Relaxed crystal structures

PtS2 (P-3m1), relaxed in rev-vdW-DF2:
{"group": "P-3m1", "cell": {"a": 3.588, "c": 4.91}, "sites": [["Pt", "1a", 0, 0, 0], ["S", "2d", "1/3", "2/3", 0.2487]]}

CuSbS3 (R-3), relaxed in r2SCAN+D4:
{"group": "R-3", "cell": {"a": 6.281, "c": 18.231}, "sites": [["Cu", "6c", 0, 0, 0.0752], ["Sb", "6c", 0, 0, 0.3344], ["S", "18f", 0.0031, 0.3522, 0.9173]]}

Sb2Se2S (R-3m), relaxed in r2SCAN+D4:
{"group": "R-3m", "cell": {"a": 3.985, "c": 28.747}, "sites": [["Sb", "6c", 0, 0, 0.3946], ["Se", "6c", 0, 0, 0.2178], ["S", "3a", 0, 0, 0]]}

MoSeS (R3m), relaxed in r2SCAN+D4:
{"group": "R3m", "cell": {"a": 6.479, "c": 19.385}, "sites": [["Mo", "3a", 0, 0, 0], ["Mo", "9b", 0.5001, 0.4999, -0.0002], ["S", "9b", 0.8332, 0.1668, 0.078], ["Se", "3a", 0, 0, 0.4209], ["Se", "9b", 0.8339, 0.1661, 0.9124], ["S", "3a", 0, 0, 0.2557]]}

PtS2 (R-3m), relaxed in r2SCAN+D4:
{"group": "R-3m", "cell": {"a": 3.532, "c": 16.642}, "sites": [["Pt", "3a", 0, 0, 0], ["S", "6c", 0, 0, 0.2588]]}
